Relaxed crystal structures

Hf2MnCo5B2 (P4/mbm), relaxed in r2SCAN:
{"group": "P4/mbm", "cell": {"a": 8.672, "c": 3.018}, "sites": [["Hf", "4g", 0.1772, 0.6772, 0], ["Mn", "2a", 0, 0, 0], ["Co", "2c", 0, 0.5, 0.5], ["Co", "8j", 0.0674, 0.2223, 0.5], ["B", "4g", 0.3815, 0.8815, 0]]}

Mn5Co6Si (Immm), relaxed in r2SCAN:
{"group": "Immm", "cell": {"a": 3.99, "b": 5.658, "c": 11.981}, "sites": [["Mn", "2a", 0, 0, 0], ["Mn", "4i", 0, 0, 0.3336], ["Mn", "4j", 0.5, 0, 0.1663], ["Co", "4h", 0, 0.2451, 0.5], ["Co", "8l", 0, 0.2528, 0.1653], ["Si", "2d", 0.5, 0, 0.5]]}

TmCo4B (P6/mmm), relaxed in r2SCAN:
{"group": "P6/mmm", "cell": {"a": 4.97, "c": 6.744}, "sites": [["Tm", "1a", 0, 0, 0], ["Tm", "1b", 0, 0, 0.5], ["Co", "2c", "1/3", "2/3", 0], ["Co", "6i", 0.5, 0, 0.2856], ["B", "2d", "1/3", "2/3", 0.5]]}
